Relaxed point defects in NbS2I2 (C2/m)

Each is one defect in a periodic cell, named by the atoms that it adds and removes. Nearby atoms may have rearranged, and its site needn't be the most stable one. Unless it was free, the lattice is the bulk crystal's, which may come from another functional.

I in place of one Nb atom (I21Nb9S20, charge -1, atomic moments summing to 0.7 μB), loosely relaxed in r2SCAN+rVV10:
50
Lattice="0 -11.694 0 -9.5826 0 6.8164 -8.2334 -5.847 -7.0732" pbc="T T T"
I -8.235 -14.467 -7.051
Nb -8.23 -7.441 -7.065
I -6.981 -9.608 -5.442
I -10.531 -8.267 -5.405
S -8.052 -6.063 -5.023
I -6.422 -14.066 -4.94
S -14.239 -11.739 -2.257
S -10.768 -5.811 -2.276
S -7.404 -11.691 -2.085
S -4.012 -5.815 -2.098
I -14.894 -15.256 -1.993
I -11.947 -9.302 -1.923
I -11.623 -13.875 -1.808
I -8.441 -8.222 -1.833
I -8.273 -3.501 -1.829
I -5.036 -9.422 -1.729
I -4.722 -13.864 -1.603
S -12.432 -5.778 -1.152
S -15.88 -11.85 -1.105
S -9.038 -11.72 -0.92
S -5.612 -5.765 -0.888
S -1.667 -11.718 -0.708
Nb -13.957 -13.156 -0.216
Nb -14.145 -10.29 -0.237
Nb -10.666 -7.247 -0.222
Nb -10.575 -4.403 -0.209
Nb -3.853 -7.321 -0.05
Nb -7.155 -13.1 -0.037
Nb -7.244 -10.253 -0.048
Nb -3.666 -4.45 -0.025
S -16.14 -5.87 0.471
S -12.193 -11.599 0.615
S -8.781 -5.868 0.657
S -1.932 -6.01 0.839
S -5.393 -11.63 0.9
I -13.097 -8.014 1.363
I -12.786 -3.57 1.464
I -9.549 -9.348 1.551
I -6.19 -8.028 1.551
I -5.878 -3.481 1.646
I -9.382 -2.375 1.581
I -2.936 -9.433 1.735
S -13.786 -11.66 1.832
S -10.412 -5.845 1.828
S -7.062 -11.667 2.017
S -3.574 -5.905 1.991
I -11.383 -8.243 4.705
S -9.744 -11.891 4.795
I -10.841 -3.741 5.17
I -7.282 -2.413 5.168

I in place of one Nb atom (I21Nb9S20, charge -3, atomic moments summing to 0.7 μB), loosely relaxed in r2SCAN+rVV10:
50
Lattice="0 -11.694 0 -9.5826 0 6.8164 -8.2334 -5.847 -7.0732" pbc="T T T"
Nb -8.242 -7.24 -7.06
I -7.002 -9.622 -5.501
I -6.765 -13.56 -5.237
S -8.05 -6.376 -4.706
S -14.208 -11.643 -2.334
S -10.789 -5.81 -2.249
S -7.342 -11.645 -2.115
I -15.098 -15.143 -1.985
S -3.969 -5.835 -2.024
I -8.327 -15.185 -1.855
I -11.909 -9.253 -1.929
I -11.732 -13.924 -1.849
I -8.374 -8.191 -1.762
I -15.454 -8.082 -1.834
I -4.855 -13.992 -1.69
I -4.872 -9.377 -1.727
S -1.967 -12.096 -1.269
S -15.91 -11.714 -1.262
S -12.458 -5.792 -1.119
S -8.992 -11.666 -0.962
S -5.582 -5.769 -0.808
Nb -14.093 -13.067 -0.262
Nb -14.177 -10.23 -0.265
Nb -10.654 -7.235 -0.182
Nb -10.627 -4.376 -0.206
Nb -7.144 -13.093 -0.083
Nb -7.172 -10.236 -0.056
Nb -3.707 -7.257 -0.007
Nb -3.646 -4.418 0.014
S -12.232 -11.575 0.55
S -8.809 -5.805 0.697
S -5.342 -11.651 0.866
S -1.904 -5.893 1
S -15.88 -6.296 1.135
I -12.954 -8.117 1.444
I -12.939 -3.511 1.443
I -9.431 -14.028 1.501
I -9.473 -9.33 1.579
I -6.065 -8.103 1.596
I -2.373 -2.308 1.615
I -2.639 -9.354 1.67
I -5.925 -3.438 1.661
S -13.848 -11.661 1.763
S -10.457 -5.791 1.853
S -7.018 -11.673 1.986
S -3.603 -5.847 2.074
S -9.9 -12.319 4.43
I -11.038 -7.72 4.961
I -10.842 -3.778 5.249
I -9.505 -10.232 6.74

I in place of one S atom (I21Nb10S19, charge +1), loosely relaxed in r2SCAN+rVV10:
50
Lattice="0 -11.694 0 -9.5826 0 6.8164 -8.2334 -5.847 -7.0732" pbc="T T T"
Nb -8.235 -16.077 -7.056
Nb -8.226 -7.314 -7.058
I -7.017 -13.951 -5.414
I -7.017 -9.44 -5.41
S -8.389 -5.85 -5.046
S -14.384 -11.696 -2.269
S -7.295 -11.692 -2.159
S -10.848 -5.846 -2.213
S -3.705 -5.846 -2.131
I -15.49 -8.149 -1.854
I -15.502 -15.232 -1.84
I -11.921 -13.999 -1.845
I -11.932 -9.379 -1.84
I -8.347 -8.148 -1.795
I -8.369 -3.533 -1.792
I -4.799 -13.987 -1.739
I -4.809 -9.393 -1.737
S -16.055 -11.697 -1.15
S -12.493 -5.851 -1.058
S -8.954 -11.694 -1.022
S -5.382 -5.847 -1.015
S -1.78 -11.697 -0.944
Nb -14.232 -13.118 -0.213
Nb -14.239 -10.273 -0.215
Nb -10.649 -7.278 -0.171
Nb -10.661 -4.417 -0.167
Nb -7.12 -13.121 -0.113
Nb -7.125 -10.267 -0.111
Nb -3.57 -7.273 -0.076
Nb -3.576 -4.419 -0.074
S -12.406 -11.693 0.698
S -8.833 -5.845 0.745
S -5.298 -11.693 0.804
S -1.739 -5.848 0.835
I -15.629 -5.855 1.229
I -9.42 -14.016 1.519
I -9.432 -9.38 1.517
I -12.915 -8.228 1.497
I -12.936 -3.487 1.505
I -2.348 -9.381 1.608
I -5.869 -8.15 1.556
I -5.881 -3.55 1.559
I -2.338 -2.324 1.61
S -14.064 -11.694 1.839
S -6.958 -11.695 1.939
S -10.49 -5.85 1.884
S -3.398 -5.848 1.972
S -9.656 -11.694 4.821
I -10.82 -8.189 5.132
I -10.836 -3.498 5.137

I in place of one S atom (I21Nb10S19, charge -1), relaxed in r2SCAN+rVV10:
50
Lattice="0 -11.694 0 -9.5826 0 6.8164 -8.2334 -5.847 -7.0732" pbc="T T T"
Nb -8.225 -16.144 -6.921
Nb -8.218 -7.244 -6.923
I -6.953 -13.969 -5.331
I -6.957 -9.425 -5.34
S -8.534 -5.846 -4.981
S -14.426 -11.693 -2.248
S -7.29 -11.693 -2.161
S -10.834 -5.849 -2.211
S -3.717 -5.846 -2.127
I -11.922 -13.993 -1.854
I -11.922 -9.399 -1.86
I -8.362 -8.158 -1.797
I -8.368 -3.534 -1.808
I -4.798 -13.978 -1.735
I -4.802 -9.404 -1.744
S -16.071 -11.697 -1.09
S -12.546 -5.85 -1.094
S -8.948 -11.695 -1.025
S -5.397 -5.848 -1.018
S -1.763 -11.697 -0.906
Nb -14.236 -13.12 -0.207
Nb -14.239 -10.271 -0.206
Nb -10.691 -7.28 -0.177
Nb -10.693 -4.418 -0.177
Nb -7.119 -13.124 -0.115
Nb -7.119 -10.264 -0.114
Nb -3.579 -7.27 -0.064
Nb -3.578 -4.423 -0.063
I -15.334 -5.845 0.638
S -12.39 -11.693 0.669
S -8.868 -5.848 0.736
S -5.294 -11.694 0.808
S -1.762 -5.848 0.872
I -12.873 -15.107 1.528
I -9.41 -13.998 1.512
I -9.413 -9.399 1.505
I -12.873 -8.288 1.535
I -5.914 -3.566 1.55
I -2.393 -9.301 1.625
I -5.913 -8.131 1.561
I -2.385 -2.395 1.637
S -14.027 -11.697 1.842
S -6.957 -11.696 1.939
S -10.528 -5.85 1.873
S -3.434 -5.849 1.986
S -9.602 -11.692 4.893
I -7.3 -9.239 5.121
I -7.292 -2.449 5.128
I -10.824 -8.164 5.188
I -10.828 -3.525 5.178
